Relaxed structures: I4/mmm CaO2(001) on F-43m CdTe(100)

4 cells of CaO2(001) on 2 of CdTe(100), with [010] along [001]; the film is strained by −0.3% and −0.3% in the plane and +0.5% along its normal. The learned potential PET-MAD placed the film on the substrate, for up to three pairs of terminations. DFT then relaxed up to 6 Å on each side of the interface, with the rest of the substrate held and the rest of the film rigid, and the same atoms of each slab alone.

The interface (24 Ca, 14 Cd, 48 O and 14 Te atoms), relaxed in r2SCAN+rVV10:
100
Lattice="4.6152 4.6152 0 -4.6152 4.6152 0 0 0 53.76" pbc="T T F"
Te -0.323 2.311 6.549
Cd 2.305 2.304 6.513
Te 0.319 6.923 6.545
Cd 0 0.001 8.226
Cd 0 4.618 8.229
Te -2.309 4.63 9.876
Te 2.308 4.602 9.876
Cd -2.308 2.308 11.501
Cd 2.308 2.308 11.501
Te 0 2.308 13.133
Te 0 6.923 13.133
Cd 0 0 14.764
Cd 0 4.615 14.764
Te -2.308 4.615 16.396
Te 2.308 4.615 16.396
Cd -2.308 2.308 18.028
Cd 2.308 2.308 18.028
Te 0 2.308 19.66
Te 0 6.923 19.66
Cd 0 0 21.291
Cd 0 4.615 21.291
Te -2.292 4.62 22.916
Te 2.293 4.62 22.916
Cd -2.301 2.313 24.558
Cd 2.3 2.314 24.558
Te 0 1.966 26.217
Te 0.001 7.243 26.209
Cd -0.005 4.603 26.567
O 0.033 4.999 28.971
O 0.004 0.242 29.097
O -2.231 2.622 29.057
O 2.262 2.593 29.061
Ca 0.013 2.519 29.745
Ca 0.017 7.216 29.685
Ca -2.3 4.878 29.959
Ca 2.329 4.873 29.954
O 0.011 4.736 30.463
O 0.021 0.296 30.601
O -2.376 2.547 30.554
O 2.412 2.559 30.558
O 0.01 2.624 32.389
O -2.281 4.908 32.395
O 2.3 4.911 32.395
O 0.009 7.197 32.389
Ca 0.013 0.276 33.125
Ca -2.292 2.592 33.108
Ca 2.319 2.591 33.106
Ca 0.015 4.904 33.192
O 0.018 2.579 33.885
O -2.29 4.887 33.885
O 2.326 4.887 33.885
O 0.018 7.194 33.885
O 0.018 0.271 35.713
O -2.289 2.579 35.713
O 2.326 2.579 35.713
O 0.018 4.887 35.713
Ca 0.019 2.579 36.466
Ca -2.289 4.887 36.466
Ca 2.326 4.887 36.466
Ca 0.019 7.195 36.466
O 0.018 0.271 37.218
O -2.29 2.579 37.218
O 2.326 2.579 37.218
O 0.018 4.887 37.218
O 0.018 2.579 39.046
O -2.289 4.887 39.046
O 2.326 4.887 39.046
O 0.018 7.194 39.046
Ca 0.019 0.272 39.799
Ca -2.289 2.579 39.799
Ca 2.326 2.579 39.799
Ca 0.019 4.887 39.799
O 0.018 2.579 40.552
O -2.29 4.887 40.552
O 2.326 4.887 40.552
O 0.018 7.194 40.552
O 0.018 0.271 42.38
O -2.289 2.579 42.38
O 2.326 2.579 42.38
O 0.018 4.887 42.38
Ca 0.011 2.582 43.116
Ca -2.297 4.889 43.116
Ca 2.318 4.889 43.116
Ca 0.011 7.197 43.116
O 0.005 0.278 43.878
O -2.303 2.585 43.878
O 2.313 2.585 43.878
O 0.005 4.893 43.878
O 0.019 2.576 45.738
O -2.289 4.883 45.738
O 2.326 4.883 45.738
O 0.019 7.191 45.738
Ca 0.018 0.268 46.428
Ca -2.289 2.576 46.428
Ca 2.326 2.576 46.428
Ca 0.018 4.883 46.428
O 0.017 2.572 47.248
O -2.29 4.88 47.248
O 2.325 4.88 47.248
O 0.017 7.187 47.248

The strained slab of I4/mmm CaO2(001) alone (24 Ca and 48 O atoms), relaxed in r2SCAN+rVV10:
72
Lattice="4.6152 4.6152 0 -4.6152 4.6152 0 0 0 32" pbc="T T F"
O 0.015 0.277 6.914
O -2.286 2.591 6.914
O 2.32 2.587 6.914
O 0.019 4.901 6.914
Ca 0.017 2.587 7.723
Ca -2.29 4.895 7.723
Ca 2.325 4.895 7.723
Ca 0.018 7.203 7.723
O 0.019 0.284 8.419
O -2.294 2.586 8.42
O 2.329 2.589 8.42
O 0.016 4.891 8.419
O 0.011 2.607 10.261
O -2.297 4.915 10.261
O 2.319 4.915 10.261
O 0.011 7.222 10.261
Ca 0.015 0.287 10.995
Ca -2.292 2.595 10.991
Ca 2.322 2.595 10.991
Ca 0.015 4.903 10.993
O 0.019 2.582 11.753
O -2.289 4.89 11.753
O 2.326 4.89 11.753
O 0.019 7.197 11.753
O 0.019 0.274 13.581
O -2.288 2.582 13.581
O 2.327 2.582 13.581
O 0.019 4.89 13.581
Ca 0.02 2.583 14.334
Ca -2.288 4.89 14.334
Ca 2.327 4.89 14.334
Ca 0.02 7.198 14.334
O 0.019 0.275 15.087
O -2.289 2.582 15.087
O 2.326 2.582 15.087
O 0.019 4.89 15.087
O 0.019 2.582 16.915
O -2.288 4.89 16.915
O 2.327 4.89 16.915
O 0.019 7.197 16.915
Ca 0.02 0.275 17.668
Ca -2.288 2.583 17.668
Ca 2.327 2.583 17.668
Ca 0.02 4.89 17.668
O 0.019 2.582 18.42
O -2.289 4.89 18.42
O 2.326 4.89 18.42
O 0.019 7.197 18.42
O 0.019 0.274 20.248
O -2.288 2.582 20.248
O 2.327 2.582 20.248
O 0.019 4.89 20.248
Ca 0.012 2.585 20.984
Ca -2.296 4.893 20.984
Ca 2.319 4.893 20.984
Ca 0.012 7.2 20.984
O 0.006 0.281 21.747
O -2.302 2.588 21.747
O 2.313 2.588 21.747
O 0.006 4.896 21.747
O 0.02 2.579 23.607
O -2.288 4.887 23.607
O 2.327 4.887 23.607
O 0.02 7.194 23.607
Ca 0.019 0.271 24.297
Ca -2.289 2.579 24.297
Ca 2.326 2.579 24.297
Ca 0.019 4.886 24.297
O 0.018 2.575 25.116
O -2.29 4.883 25.116
O 2.326 4.883 25.116
O 0.018 7.19 25.116

The interface (24 Ca, 14 Cd, 48 O and 14 Te atoms), relaxed in r2SCAN+rVV10:
100
Lattice="4.6152 4.6152 0 -4.6152 4.6152 0 0 0 57.6" pbc="T T F"
Te -0.024 2.299 6.638
Cd 0.002 0.595 8.709
Cd 0.013 4.02 8.699
Te -2.304 4.622 10.223
Te 2.309 4.622 10.234
Cd -2.283 6.926 11.878
Cd 2.286 6.935 11.88
Te 0 2.308 13.5
Te 0 6.923 13.5
Cd 0 0 15.132
Cd 0 4.615 15.132
Te -2.308 4.615 16.764
Te 2.308 4.615 16.764
Cd -2.308 2.308 18.395
Cd 2.308 2.308 18.395
Te 0 2.308 20.027
Te 0 6.923 20.027
Cd 0 0 21.659
Cd 0 4.615 21.659
Te -2.308 4.615 23.291
Te 2.308 4.615 23.291
Cd 2.29 2.335 24.938
Cd 2.282 6.913 24.901
Te -0.043 2.219 26.551
Te 0 6.822 26.561
Cd -4.053 4.465 28.096
Cd -0.627 4.453 28.112
Te -2.347 5.099 30.06
O -0.191 4.409 32.733
O 4.4 4.419 32.726
O -2.506 6.722 32.746
O 2.098 6.716 32.74
Ca -2.51 4.397 33.495
Ca -0.204 2.1 33.577
Ca 2.106 4.409 33.569
Ca -0.202 6.715 33.579
O -0.208 4.41 34.239
O 2.109 6.707 34.246
O -0.194 9.018 34.232
O 2.1 2.102 34.253
O -0.216 2.125 36.081
O -2.522 4.432 36.078
O 2.094 4.434 36.08
O -0.213 6.742 36.081
Ca 2.098 2.108 36.812
Ca -0.212 4.418 36.831
Ca 4.407 4.419 36.833
Ca 2.097 6.729 36.818
O -0.206 2.098 37.571
O -2.513 4.405 37.571
O 2.102 4.405 37.571
O -0.205 6.713 37.571
O -0.205 4.405 39.399
O -2.513 6.713 39.399
O 2.103 6.713 39.399
O -0.205 9.021 39.399
Ca -0.205 2.098 40.152
Ca -2.512 4.406 40.152
Ca 2.103 4.406 40.152
Ca -0.205 6.714 40.152
O -0.206 4.405 40.904
O -2.513 6.713 40.904
O 2.102 6.713 40.904
O -0.206 9.021 40.904
O -0.205 2.098 42.733
O -2.513 4.405 42.733
O 2.103 4.405 42.733
O -0.205 6.713 42.733
Ca -0.205 4.406 43.486
Ca -2.512 6.714 43.486
Ca 2.103 6.714 43.486
Ca -0.205 9.021 43.486
O -0.206 2.098 44.238
O -2.513 4.405 44.238
O 2.102 4.405 44.238
O -0.205 6.713 44.238
O -0.205 4.405 46.066
O -2.513 6.713 46.066
O 2.103 6.713 46.066
O -0.205 9.021 46.066
Ca -0.213 2.101 46.802
Ca -2.52 4.408 46.802
Ca 2.095 4.408 46.802
Ca -0.213 6.716 46.802
O 2.089 2.104 47.564
O -0.218 4.412 47.564
O 4.397 4.412 47.564
O 2.089 6.719 47.564
O -0.205 2.095 49.425
O -2.512 4.402 49.425
O 2.103 4.402 49.425
O -0.205 6.71 49.425
Ca -0.205 4.402 50.114
Ca -2.513 6.71 50.114
Ca 2.102 6.71 50.114
Ca -0.205 9.017 50.114
O -0.206 2.091 50.934
O -2.514 4.399 50.934
O 2.101 4.399 50.934
O -0.206 6.706 50.934
